Relaxed structures from a DFT study of Hf on Mo's site beside an adatom of H in free-standing monolayer 2H-MoS2

They can include metastable forms and reference structures, such as a clean host or a free molecule. Learned potentials proposed many of the starting structures, and made any amorphous part.

A slab (HHfMo35S72, charge +2, net moment 1 μB), relaxed in r2SCAN+rVV10:
109
Lattice="19.0338 0 0 -9.5169 16.4837 0 0 0 19" pbc="T T F"
S 3.182 1.831 7.322
S 6.354 1.835 7.311
S 9.514 1.833 7.311
S 12.672 1.834 7.322
S 15.842 1.838 7.329
S 0.005 1.96 7.287
S -1.605 4.635 7.309
S 1.603 4.64 7.304
S 4.767 4.587 7.31
S 7.931 4.577 7.311
S 11.094 4.577 7.313
S 14.259 4.586 7.311
S -3.179 7.34 7.307
S 3.177 7.341 7.31
S 6.344 7.322 7.311
S 9.513 7.319 7.312
S 12.684 7.321 7.307
S 0.001 7.351 7.308
S -4.749 10.06 7.307
S -1.581 10.075 7.308
S 1.585 10.077 7.312
S 4.75 10.06 7.318
S 7.925 10.055 7.322
S 11.1 10.054 7.312
S -6.303 12.773 7.305
S -3.153 12.808 7.309
S 0.004 12.818 7.312
S 3.159 12.811 7.324
S 6.304 12.769 7.321
S 9.518 12.801 7.33
S -7.814 15.502 7.283
S -4.694 15.55 7.304
S -1.569 15.562 7.309
S 1.569 15.565 7.318
S 4.694 15.558 7.324
S 7.835 15.51 7.392
Hf 0.07 0.03 8.839
Mo 6.374 0 8.869
Mo 9.512 0.002 8.875
Mo 12.652 0.002 8.887
Mo 15.736 0.004 8.893
Mo 7.935 2.747 8.87
Mo 11.09 2.749 8.875
Mo -1.605 2.825 8.865
Mo 1.604 2.834 8.864
Mo 4.762 2.751 8.867
Mo 14.261 2.758 8.877
Mo 0 5.526 8.867
Mo 3.189 5.517 8.869
Mo 6.347 5.496 8.87
Mo 9.512 5.492 8.87
Mo 12.679 5.498 8.87
Mo 15.84 5.517 8.868
Mo 4.759 8.237 8.874
Mo 7.926 8.227 8.875
Mo 11.103 8.229 8.87
Mo 14.271 8.24 8.868
Mo -1.588 8.252 8.868
Mo 1.587 8.253 8.871
Mo -3.164 10.98 8.868
Mo 0 10.989 8.872
Mo 3.164 10.979 8.879
Mo 6.329 10.957 8.886
Mo 9.519 10.97 8.877
Mo 12.699 10.959 8.868
Mo 7.871 13.622 8.894
Mo -7.868 13.673 8.866
Mo -4.734 13.719 8.867
Mo -1.576 13.731 8.871
Mo 1.575 13.733 8.879
Mo 4.738 13.723 8.887
Mo -6.254 16.458 8.864
S 3.179 1.83 10.408
S 6.35 1.836 10.426
S 9.51 1.835 10.435
S 12.667 1.844 10.437
S 0.005 1.949 10.432
S 15.843 1.858 10.425
S -1.602 4.632 10.424
S 1.601 4.635 10.428
S 4.766 4.584 10.427
S 7.93 4.577 10.429
S 11.094 4.582 10.43
S 14.26 4.594 10.43
S -3.179 7.341 10.428
S -0.002 7.347 10.429
S 3.174 7.336 10.432
S 6.343 7.317 10.434
S 9.516 7.316 10.43
S 12.686 7.322 10.43
S 7.932 10.046 10.436
S -4.748 10.06 10.428
S -1.584 10.073 10.431
S 1.579 10.073 10.435
S 4.743 10.051 10.441
S 11.108 10.05 10.429
S -6.304 12.776 10.428
S -3.156 12.807 10.428
S -0.003 12.815 10.435
S 3.151 12.807 10.439
S 9.537 12.792 10.426
S -7.824 15.508 10.437
S 7.843 15.513 10.375
S -4.7 15.551 10.429
S -1.575 15.562 10.433
S 1.557 15.564 10.441
S 6.294 12.76 10.459
S 4.682 15.555 10.456
H 7.684 15.423 11.717

A slab (HHfMo35S72, charge +2, net moment 3 μB), relaxed in r2SCAN+rVV10:
109
Lattice="19.0338 0 0 -9.5169 16.4837 0 0 0 19" pbc="T T F"
S 3.178 1.834 7.322
S 6.354 1.834 7.308
S 9.514 1.832 7.308
S 12.673 1.834 7.319
S 15.847 1.839 7.33
S 0.002 1.957 7.283
S -1.604 4.632 7.303
S 1.601 4.636 7.3
S 4.767 4.584 7.308
S 7.931 4.578 7.309
S 11.095 4.577 7.311
S 14.26 4.584 7.311
S -3.179 7.338 7.306
S 0 7.346 7.307
S 3.176 7.34 7.307
S 6.344 7.322 7.309
S 9.513 7.319 7.311
S 12.684 7.322 7.305
S -4.75 10.061 7.306
S -1.582 10.075 7.305
S 1.585 10.076 7.309
S 4.75 10.061 7.315
S 7.926 10.057 7.32
S 11.101 10.056 7.311
S -6.307 12.777 7.304
S -3.155 12.809 7.307
S 0.003 12.817 7.309
S 3.161 12.813 7.321
S 6.307 12.773 7.317
S 9.516 12.803 7.33
S -7.819 15.506 7.283
S -4.701 15.551 7.3
S -1.572 15.563 7.307
S 1.572 15.566 7.315
S 4.699 15.558 7.317
S 7.839 15.514 7.383
Hf 0.068 0.038 8.849
Mo 6.37 0 8.867
Mo 9.513 0.002 8.871
Mo 12.657 0.001 8.883
Mo 15.737 0.002 8.893
Mo 4.764 2.75 8.866
Mo 7.934 2.747 8.868
Mo 11.089 2.748 8.872
Mo -1.608 2.83 8.868
Mo 1.607 2.836 8.865
Mo 14.26 2.758 8.876
Mo -0.002 5.52 8.866
Mo 3.185 5.515 8.867
Mo 6.347 5.497 8.868
Mo 9.513 5.491 8.868
Mo 12.68 5.499 8.868
Mo 15.844 5.514 8.868
Mo 4.758 8.236 8.872
Mo 7.926 8.228 8.873
Mo 11.103 8.23 8.868
Mo 14.271 8.238 8.866
Mo -1.589 8.252 8.866
Mo 1.587 8.251 8.868
Mo -3.164 10.98 8.866
Mo 0 10.988 8.869
Mo 3.165 10.979 8.875
Mo 6.33 10.959 8.883
Mo 9.519 10.97 8.877
Mo 12.698 10.962 8.868
Mo 7.872 13.626 8.894
Mo -7.87 13.675 8.868
Mo -4.736 13.721 8.866
Mo -1.577 13.731 8.868
Mo 1.575 13.733 8.875
Mo 4.74 13.725 8.884
Mo -6.256 16.456 8.866
S 3.177 1.834 10.409
S 6.352 1.834 10.425
S 9.509 1.833 10.432
S 12.667 1.843 10.435
S 15.846 1.86 10.426
S 0.003 1.952 10.443
S -1.602 4.633 10.431
S 1.6 4.634 10.431
S 4.766 4.582 10.426
S 7.93 4.577 10.427
S 11.095 4.581 10.428
S 14.26 4.593 10.429
S -3.178 7.339 10.427
S -0.002 7.345 10.426
S 3.173 7.336 10.43
S 6.343 7.317 10.433
S 9.516 7.316 10.428
S 12.686 7.323 10.429
S 7.931 10.047 10.435
S -4.749 10.06 10.427
S -1.584 10.074 10.429
S 1.58 10.073 10.432
S 4.743 10.051 10.437
S 11.109 10.051 10.429
S -6.304 12.778 10.431
S -3.156 12.808 10.426
S -0.003 12.814 10.432
S 3.152 12.808 10.435
S 9.535 12.792 10.427
S -7.824 15.51 10.444
S 7.843 15.517 10.379
S -4.702 15.551 10.432
S -1.576 15.562 10.43
S 1.56 15.564 10.437
S 6.295 12.762 10.458
S 4.683 15.554 10.458
H 7.664 15.414 11.717

A slab (HHfMo35S72, charge +2, net moment 1 μB), relaxed in r2SCAN+rVV10:
109
Lattice="19.0338 0 0 -9.5169 16.4837 0 0 0 19" pbc="T T F"
S 3.191 1.827 7.719
S 6.358 1.834 7.7
S 9.522 1.831 7.685
S 12.685 1.832 7.684
S 15.864 1.83 7.701
S 0.005 1.928 7.678
S -1.596 4.629 7.684
S 1.606 4.621 7.689
S 4.774 4.583 7.69
S 7.939 4.576 7.686
S 11.105 4.578 7.684
S 14.273 4.582 7.684
S -3.176 7.341 7.685
S 0.003 7.346 7.684
S 3.178 7.337 7.682
S 6.349 7.323 7.683
S 9.524 7.32 7.686
S 12.692 7.322 7.686
S -4.75 10.067 7.694
S -1.588 10.079 7.69
S 1.58 10.077 7.684
S 4.751 10.063 7.682
S 7.935 10.058 7.69
S 11.107 10.061 7.7
S -6.325 12.79 7.722
S -3.172 12.82 7.708
S -0.005 12.819 7.69
S 3.156 12.808 7.683
S 6.318 12.783 7.689
S 9.53 12.806 7.718
S -7.82 15.505 7.731
S 7.849 15.516 7.678
S -4.721 15.566 7.722
S -1.576 15.563 7.693
S 1.572 15.563 7.685
S 4.71 15.551 7.685
Mo 9.519 0 9.248
Mo 12.666 0.001 9.243
Mo 7.947 2.75 9.248
Mo 11.105 2.747 9.242
Mo 14.277 2.746 9.242
Mo -1.595 2.822 9.243
Mo -3.184 5.514 9.243
Mo 0.005 5.521 9.243
Mo 3.193 5.517 9.244
Mo 6.356 5.499 9.243
Mo 9.522 5.492 9.242
Mo 12.691 5.493 9.243
Mo -4.758 8.24 9.248
Mo 4.761 8.241 9.241
Mo 7.933 8.23 9.243
Mo 11.108 8.226 9.248
Mo -1.585 8.25 9.245
Mo 1.589 8.252 9.242
Mo -0.001 10.99 9.247
Mo 3.165 10.981 9.242
Mo 6.336 10.96 9.244
Mo 1.579 13.731 9.245
Mo 4.738 13.718 9.243
Hf -9.493 16.469 9.225
Mo 6.277 16.453 9.243
Mo 3.253 0.017 9.296
Mo 6.379 0.005 9.264
Mo 1.611 2.81 9.251
Mo 4.772 2.756 9.259
Mo -3.167 10.983 9.257
Mo 9.516 10.973 9.259
Mo 12.702 10.956 9.264
Mo -4.746 13.729 9.276
Mo -1.579 13.734 9.256
Mo 7.891 13.685 9.252
Mo 11.126 13.659 9.296
S 6.369 1.846 10.812
S 9.528 1.835 10.805
S 12.686 1.833 10.799
S 15.863 1.831 10.783
S 0.007 1.94 10.814
S 3.196 1.866 10.819
S -1.596 4.629 10.8
S 1.604 4.629 10.803
S 4.776 4.598 10.805
S 7.941 4.581 10.803
S 11.106 4.577 10.8
S 14.273 4.581 10.799
S -3.173 7.336 10.804
S 0.005 7.346 10.803
S 3.178 7.34 10.802
S 6.348 7.324 10.801
S 9.52 7.315 10.803
S 12.692 7.315 10.805
S 7.922 10.048 10.805
S 11.102 10.045 10.812
S -4.742 10.052 10.817
S -1.58 10.072 10.809
S 1.584 10.075 10.804
S 4.749 10.061 10.802
S -6.308 12.756 10.834
S -3.155 12.81 10.82
S 0.005 12.816 10.809
S 3.158 12.806 10.803
S 6.31 12.78 10.802
S 9.499 12.782 10.82
S 7.841 15.508 10.815
S -4.683 15.568 10.834
S -1.56 15.565 10.817
S 1.577 15.563 10.804
S 4.71 15.551 10.8
S -7.707 15.439 10.999
H -8.877 16.122 11.322

A slab (HHfMo35S72, net moment 1 μB), relaxed in r2SCAN+rVV10:
109
Lattice="19.0338 0 0 -9.5169 16.4837 0 0 0 19" pbc="T T F"
S 3.173 1.831 7.338
S 6.351 1.832 7.326
S 9.515 1.831 7.329
S 12.677 1.831 7.337
S 15.842 1.841 7.338
S 0.008 1.952 7.293
S -1.602 4.619 7.325
S 1.599 4.637 7.319
S 4.763 4.582 7.326
S 7.93 4.577 7.329
S 11.098 4.577 7.329
S 14.266 4.585 7.329
S -3.175 7.338 7.321
S -0.001 7.346 7.322
S 3.175 7.341 7.325
S 6.345 7.322 7.329
S 9.514 7.32 7.329
S 12.687 7.323 7.327
S -4.748 10.062 7.321
S -1.581 10.075 7.323
S 1.585 10.076 7.326
S 4.749 10.062 7.329
S 7.925 10.061 7.336
S 11.105 10.06 7.329
S -6.316 12.785 7.325
S -3.154 12.807 7.322
S 0.003 12.816 7.325
S 3.162 12.813 7.333
S 6.316 12.78 7.332
S 9.517 12.797 7.337
S -7.82 15.513 7.293
S -4.7 15.547 7.318
S -1.571 15.561 7.325
S 1.573 15.563 7.329
S 4.71 15.561 7.333
S 7.84 15.514 7.364
Hf 0.038 0.02 8.847
Mo 15.764 0.016 8.898
Mo 4.762 2.747 8.88
Mo 7.931 2.746 8.884
Mo 11.094 2.749 8.888
Mo -1.61 2.795 8.88
Mo 1.597 2.83 8.876
Mo 14.262 2.757 8.89
Mo -3.183 5.519 8.882
Mo -0.002 5.525 8.88
Mo 3.184 5.517 8.882
Mo 6.345 5.493 8.884
Mo 9.514 5.492 8.885
Mo 12.682 5.496 8.885
Mo -4.757 8.241 8.882
Mo 4.757 8.239 8.887
Mo 7.929 8.231 8.888
Mo 11.102 8.233 8.884
Mo -1.587 8.25 8.882
Mo 1.585 8.251 8.883
Mo -6.328 10.965 8.882
Mo -3.164 10.982 8.881
Mo 0.001 10.988 8.884
Mo 3.166 10.982 8.888
Mo 6.325 10.963 8.895
Mo 9.52 10.971 8.89
Mo 7.897 13.642 8.898
Mo -7.899 13.689 8.88
Mo -4.731 13.717 8.88
Mo -1.577 13.729 8.883
Mo 1.578 13.732 8.888
Mo 4.739 13.724 8.892
Mo -6.266 16.45 8.876
Mo -3.146 16.48 8.882
Mo -0.002 16.482 8.887
Mo 3.141 16.477 8.895
S 3.169 1.828 10.416
S 6.347 1.831 10.439
S 9.511 1.832 10.444
S 12.673 1.837 10.446
S 0.007 1.94 10.448
S 15.847 1.857 10.44
S -1.599 4.617 10.436
S 1.596 4.631 10.44
S 4.76 4.579 10.439
S 7.929 4.576 10.441
S 11.098 4.58 10.443
S 14.267 4.592 10.441
S -3.174 7.339 10.442
S -0.002 7.344 10.441
S 3.172 7.337 10.443
S 6.343 7.319 10.443
S 9.517 7.319 10.443
S 12.689 7.324 10.44
S -4.747 10.063 10.442
S -1.583 10.074 10.441
S 1.581 10.073 10.445
S 7.929 10.055 10.446
S 11.112 10.058 10.441
S -6.316 12.788 10.436
S -3.157 12.807 10.441
S -0.001 12.814 10.445
S 3.157 12.81 10.447
S 9.533 12.792 10.44
S -7.832 15.517 10.447
S -4.707 15.548 10.44
S 7.847 15.518 10.39
S -1.576 15.56 10.443
S 4.743 10.056 10.45
S 6.308 12.773 10.457
S 1.565 15.561 10.45
S 4.7 15.557 10.457
H 7.59 15.369 11.707

A slab (HHfMo35S72, net moment 1 μB), relaxed in r2SCAN+rVV10:
109
Lattice="19.0338 0 0 -9.5169 16.4837 0 0 0 19" pbc="T T F"
S 3.189 1.832 7.741
S 6.354 1.831 7.724
S 9.519 1.831 7.713
S 12.688 1.831 7.711
S 15.872 1.826 7.731
S -0.001 1.924 7.697
S -1.591 4.629 7.706
S 1.604 4.606 7.716
S 4.767 4.582 7.718
S 7.936 4.578 7.713
S 11.106 4.577 7.712
S 14.275 4.58 7.711
S -3.174 7.34 7.712
S 0.002 7.343 7.71
S 3.175 7.337 7.708
S 6.348 7.324 7.711
S 9.521 7.322 7.712
S 12.691 7.325 7.714
S -4.753 10.072 7.719
S -1.589 10.081 7.715
S 1.581 10.077 7.71
S 4.751 10.066 7.707
S 7.933 10.065 7.718
S 11.109 10.065 7.724
S -6.339 12.803 7.743
S -3.178 12.824 7.731
S -0.008 12.82 7.714
S 3.159 12.811 7.709
S 6.33 12.792 7.716
S 9.525 12.806 7.74
S -7.832 15.511 7.727
S 4.713 15.547 7.706
S 7.85 15.523 7.696
S -4.74 15.572 7.744
S -1.582 15.565 7.719
S 1.573 15.563 7.711
Mo 3.226 0.025 9.316
Mo 6.371 0.001 9.286
Mo 9.518 -0.001 9.272
Mo 11.105 2.746 9.268
Mo 14.277 2.746 9.267
Mo -1.588 2.828 9.269
Mo 1.619 2.787 9.28
Mo 4.775 2.756 9.284
Mo 7.941 2.751 9.273
Mo -3.179 5.513 9.268
Mo 0.005 5.52 9.27
Mo 3.183 5.518 9.271
Mo 6.353 5.497 9.269
Mo 9.521 5.492 9.268
Mo 12.692 5.494 9.268
Mo -4.757 8.242 9.272
Mo 4.758 8.242 9.267
Mo 7.933 8.234 9.269
Mo 11.105 8.232 9.273
Mo -1.585 8.252 9.27
Mo 1.588 8.251 9.268
Mo -6.332 10.967 9.286
Mo -3.17 10.987 9.279
Mo -0.002 10.991 9.271
Mo 3.166 10.983 9.267
Mo 6.33 10.968 9.27
Mo 9.518 10.97 9.284
Mo -4.752 13.733 9.297
Mo -1.583 13.735 9.279
Mo 1.578 13.731 9.269
Mo 4.739 13.72 9.269
Mo 7.913 13.688 9.279
Mo 11.107 13.677 9.315
Mo 6.274 16.445 9.269
Hf -9.485 16.465 9.254
Mo 3.153 16.481 9.268
S 6.366 1.841 10.837
S 9.525 1.833 10.827
S 12.689 1.832 10.824
S 15.87 1.827 10.805
S 0.002 1.938 10.847
S 3.196 1.868 10.849
S -1.592 4.63 10.831
S 1.602 4.617 10.83
S 4.77 4.596 10.829
S 7.938 4.582 10.827
S 11.107 4.577 10.823
S 14.275 4.579 10.824
S -3.172 7.336 10.827
S 0.003 7.344 10.827
S 3.175 7.34 10.828
S 6.346 7.325 10.824
S 9.518 7.318 10.827
S 12.692 7.319 10.828
S -4.746 10.058 10.838
S -1.582 10.075 10.832
S 1.584 10.075 10.827
S 4.748 10.064 10.827
S 7.921 10.056 10.829
S 11.106 10.051 10.837
S -3.161 12.815 10.842
S 0.001 12.817 10.831
S 3.159 12.809 10.827
S 6.32 12.788 10.828
S 9.497 12.782 10.849
S 4.711 15.548 10.83
S 7.84 15.513 10.847
S -1.567 15.565 10.838
S 1.578 15.563 10.827
S -6.32 12.77 10.855
S -4.702 15.572 10.855
S -7.728 15.45 11.015
H -8.916 16.138 11.304

A slab (HHfMo35S72, net moment 1 μB), relaxed in r2SCAN+rVV10:
109
Lattice="19.0338 0 0 -9.5169 16.4837 0 0 0 19" pbc="T T F"
S 3.164 1.833 7.338
S 6.343 1.835 7.323
S 9.508 1.835 7.326
S 12.67 1.834 7.335
S 15.835 1.844 7.337
S 0.001 1.954 7.292
S -1.61 4.62 7.323
S 1.59 4.641 7.315
S 4.755 4.585 7.323
S 7.923 4.58 7.326
S 11.09 4.581 7.327
S 14.258 4.588 7.328
S -3.183 7.341 7.319
S -0.009 7.349 7.319
S 3.168 7.344 7.322
S 6.337 7.326 7.326
S 9.507 7.324 7.327
S 12.679 7.327 7.325
S -4.756 10.066 7.32
S -1.589 10.078 7.321
S 1.578 10.079 7.323
S 4.742 10.067 7.327
S 7.918 10.065 7.334
S 11.097 10.064 7.328
S -6.326 12.789 7.323
S -3.162 12.811 7.319
S -0.004 12.82 7.323
S 3.155 12.817 7.33
S 6.31 12.786 7.331
S 9.509 12.801 7.337
S -7.83 15.516 7.292
S -4.708 15.55 7.316
S -1.579 15.565 7.322
S 1.567 15.567 7.327
S 4.705 15.564 7.331
S 7.833 15.518 7.357
Hf 0.025 0.02 8.847
Mo 6.363 0 8.879
Mo 9.508 0.001 8.884
Mo 15.76 0.019 8.897
Mo 7.923 2.749 8.882
Mo 1.588 2.836 8.874
Mo 4.754 2.751 8.878
Mo 11.087 2.752 8.886
Mo 14.254 2.76 8.889
Mo 17.416 2.797 8.879
Mo -0.009 5.528 8.878
Mo 3.176 5.52 8.879
Mo 6.337 5.497 8.882
Mo 9.507 5.495 8.883
Mo 12.675 5.499 8.883
Mo 15.843 5.522 8.88
Mo 4.75 8.243 8.884
Mo 7.921 8.234 8.886
Mo 11.094 8.236 8.883
Mo 14.269 8.244 8.88
Mo -1.595 8.253 8.879
Mo 1.578 8.254 8.88
Mo -3.172 10.985 8.879
Mo -0.007 10.992 8.881
Mo 3.158 10.985 8.886
Mo 6.318 10.967 8.893
Mo 9.512 10.974 8.889
Mo 12.699 10.969 8.881
Mo 7.891 13.649 8.898
Mo -4.74 13.721 8.878
Mo -1.585 13.732 8.881
Mo 1.57 13.735 8.886
Mo 4.732 13.727 8.89
Mo 11.126 13.693 8.88
Mo -6.272 16.45 8.875
Mo 3.134 16.481 8.893
S 3.161 1.831 10.413
S 6.339 1.834 10.436
S 9.504 1.835 10.441
S 12.665 1.84 10.444
S 0 1.943 10.446
S 15.839 1.86 10.439
S -1.606 4.62 10.435
S 1.588 4.636 10.439
S 4.753 4.582 10.436
S 7.921 4.58 10.438
S 11.09 4.583 10.441
S 14.26 4.595 10.439
S -3.181 7.342 10.44
S -0.01 7.347 10.439
S 3.165 7.34 10.44
S 6.335 7.322 10.441
S 9.509 7.322 10.441
S 12.681 7.328 10.438
S -4.755 10.067 10.44
S -1.591 10.077 10.438
S 1.573 10.077 10.442
S 4.736 10.06 10.447
S 7.921 10.058 10.444
S 11.104 10.061 10.439
S -6.324 12.792 10.435
S -3.164 12.811 10.439
S -0.009 12.817 10.442
S 3.149 12.813 10.444
S 9.525 12.796 10.44
S -7.84 15.521 10.447
S 7.837 15.521 10.396
S -4.713 15.551 10.439
S -1.583 15.564 10.44
S 1.557 15.564 10.447
S 6.3 12.777 10.456
S 4.694 15.561 10.455
H 7.559 15.359 11.708

A slab (HHfMo35S72, charge +1, net moment 2 μB), relaxed in r2SCAN+rVV10:
109
Lattice="19.0338 0 0 -9.5169 16.4837 0 0 0 19" pbc="T T F"
S 3.175 1.834 7.332
S 6.355 1.832 7.317
S 9.514 1.831 7.32
S 12.674 1.834 7.328
S 15.85 1.838 7.337
S 0.002 1.953 7.294
S -1.603 4.636 7.307
S 1.602 4.638 7.306
S 4.766 4.581 7.318
S 7.93 4.578 7.319
S 11.097 4.578 7.321
S 14.261 4.583 7.32
S -3.178 7.34 7.315
S 0 7.346 7.314
S 3.177 7.341 7.315
S 6.346 7.323 7.319
S 9.513 7.319 7.319
S 12.684 7.325 7.317
S -4.75 10.063 7.314
S -1.582 10.076 7.315
S 1.586 10.076 7.318
S 4.75 10.061 7.321
S 7.925 10.059 7.328
S 11.105 10.059 7.323
S -6.322 12.787 7.323
S -3.155 12.808 7.316
S 0.003 12.816 7.319
S 3.162 12.812 7.327
S 6.322 12.779 7.33
S 9.517 12.792 7.331
S -7.816 15.514 7.286
S -4.701 15.547 7.314
S -1.572 15.562 7.319
S 1.573 15.565 7.325
S 4.697 15.553 7.323
S 7.834 15.523 7.376
Hf 0.063 0.012 8.851
Mo 6.37 0 8.877
Mo 9.515 0 8.881
Mo 12.659 0 8.891
Mo 4.766 2.746 8.874
Mo 7.933 2.747 8.877
Mo 11.091 2.749 8.881
Mo -1.603 2.836 8.871
Mo 1.608 2.838 8.87
Mo 14.262 2.756 8.883
Mo -0.001 5.521 8.872
Mo 3.184 5.518 8.874
Mo 6.346 5.495 8.876
Mo 9.513 5.492 8.877
Mo 12.682 5.499 8.877
Mo 15.846 5.515 8.874
Mo 4.758 8.237 8.878
Mo 7.93 8.23 8.88
Mo 11.1 8.231 8.877
Mo 14.273 8.241 8.875
Mo -1.588 8.251 8.874
Mo 1.588 8.251 8.875
Mo -6.329 10.964 8.877
Mo -3.166 10.982 8.875
Mo 0.001 10.987 8.877
Mo 3.167 10.98 8.882
Mo 6.325 10.959 8.888
Mo 9.519 10.967 8.885
Mo 7.907 13.64 8.899
Mo -4.732 13.719 8.876
Mo -1.577 13.729 8.878
Mo 1.577 13.731 8.883
Mo 4.739 13.722 8.889
Mo 11.124 13.69 8.879
Mo -6.263 16.45 8.874
Mo 6.222 16.477 8.893
S 3.172 1.835 10.413
S 6.352 1.833 10.435
S 9.51 1.833 10.439
S 12.671 1.842 10.442
S 0.001 1.946 10.439
S 15.853 1.855 10.426
S -1.6 4.634 10.437
S 1.6 4.634 10.437
S 4.763 4.58 10.431
S 7.929 4.579 10.434
S 11.097 4.582 10.435
S 14.263 4.591 10.435
S -3.176 7.339 10.433
S -0.001 7.344 10.432
S 3.174 7.337 10.436
S 6.345 7.319 10.437
S 9.516 7.317 10.437
S 12.686 7.325 10.435
S -4.748 10.062 10.437
S -1.584 10.074 10.435
S 1.582 10.072 10.438
S 4.743 10.053 10.444
S 7.927 10.051 10.441
S 11.112 10.054 10.436
S -6.319 12.788 10.431
S -3.156 12.807 10.437
S -0.002 12.812 10.44
S 3.155 12.807 10.442
S 9.535 12.782 10.443
S -4.703 15.548 10.437
S 7.843 15.519 10.385
S -1.576 15.562 10.438
S 1.563 15.563 10.444
S 6.311 12.768 10.454
S -7.824 15.52 10.456
S 4.687 15.549 10.461
H 7.623 15.413 11.714

A slab (HHfMo35S72, charge +1), relaxed in r2SCAN+rVV10:
109
Lattice="19.0338 0 0 -9.5169 16.4837 0 0 0 19" pbc="T T F"
S 3.187 1.839 7.325
S 6.354 1.832 7.321
S 9.512 1.832 7.322
S 12.673 1.834 7.33
S 15.843 1.839 7.336
S 0 1.961 7.292
S -1.603 4.635 7.32
S 1.604 4.629 7.321
S 4.764 4.586 7.321
S 7.93 4.578 7.32
S 11.095 4.577 7.321
S 14.261 4.587 7.32
S -3.177 7.34 7.317
S 0.001 7.348 7.317
S 3.175 7.341 7.318
S 6.343 7.32 7.322
S 9.512 7.318 7.321
S 12.685 7.323 7.319
S -4.748 10.061 7.317
S -1.581 10.075 7.319
S 1.584 10.075 7.322
S 4.747 10.058 7.325
S 7.925 10.056 7.33
S 11.103 10.055 7.321
S -6.302 12.776 7.319
S -3.152 12.809 7.317
S 0.002 12.817 7.321
S 3.157 12.811 7.33
S 6.301 12.767 7.327
S 9.515 12.8 7.337
S -7.818 15.501 7.293
S -4.705 15.557 7.32
S -1.571 15.562 7.318
S 1.567 15.564 7.324
S 4.692 15.557 7.327
S 7.836 15.512 7.401
Hf 0.071 0.041 8.847
Mo 9.512 0 8.882
Mo 12.65 -0.002 8.891
Mo 15.736 0.005 8.896
Mo 7.931 2.749 8.879
Mo 11.09 2.749 8.882
Mo -1.604 2.82 8.874
Mo 1.611 2.806 8.873
Mo 4.765 2.751 8.876
Mo 14.262 2.759 8.884
Mo 0.001 5.527 8.877
Mo 3.186 5.521 8.878
Mo 6.347 5.493 8.879
Mo 9.513 5.491 8.879
Mo 12.679 5.497 8.878
Mo 15.842 5.518 8.877
Mo 4.757 8.236 8.882
Mo 7.927 8.228 8.882
Mo 11.101 8.231 8.878
Mo 14.273 8.24 8.877
Mo -1.587 8.251 8.878
Mo 1.586 8.25 8.88
Mo -3.164 10.982 8.878
Mo 0.001 10.989 8.88
Mo 3.164 10.98 8.885
Mo 6.325 10.955 8.892
Mo 9.521 10.97 8.884
Mo 12.7 10.959 8.877
Mo 7.871 13.624 8.895
Mo -7.873 13.683 8.874
Mo -4.729 13.719 8.876
Mo -1.578 13.731 8.88
Mo 1.575 13.733 8.885
Mo 4.735 13.722 8.891
Mo -6.279 16.475 8.873
Mo -3.142 16.481 8.878
S 3.183 1.837 10.423
S 6.351 1.832 10.434
S 9.509 1.834 10.439
S 12.669 1.842 10.441
S -0.002 1.948 10.445
S 15.844 1.856 10.431
S -1.601 4.631 10.431
S 1.602 4.623 10.43
S 4.763 4.583 10.434
S 7.93 4.577 10.437
S 11.095 4.581 10.437
S 14.261 4.593 10.437
S -3.177 7.34 10.437
S -0.001 7.346 10.439
S 3.173 7.337 10.441
S 6.343 7.316 10.44
S 9.515 7.317 10.437
S 12.686 7.323 10.436
S 7.931 10.049 10.441
S -4.748 10.061 10.437
S -1.584 10.074 10.438
S 1.58 10.072 10.442
S 4.741 10.05 10.447
S 11.109 10.052 10.438
S -6.305 12.78 10.432
S -3.155 12.809 10.438
S -0.003 12.815 10.441
S 3.151 12.808 10.444
S 9.53 12.793 10.43
S -7.83 15.506 10.444
S 7.84 15.515 10.373
S -4.711 15.558 10.431
S -1.576 15.562 10.441
S 1.558 15.563 10.447
S 6.294 12.76 10.46
S 4.682 15.554 10.46
H 7.657 15.407 11.708
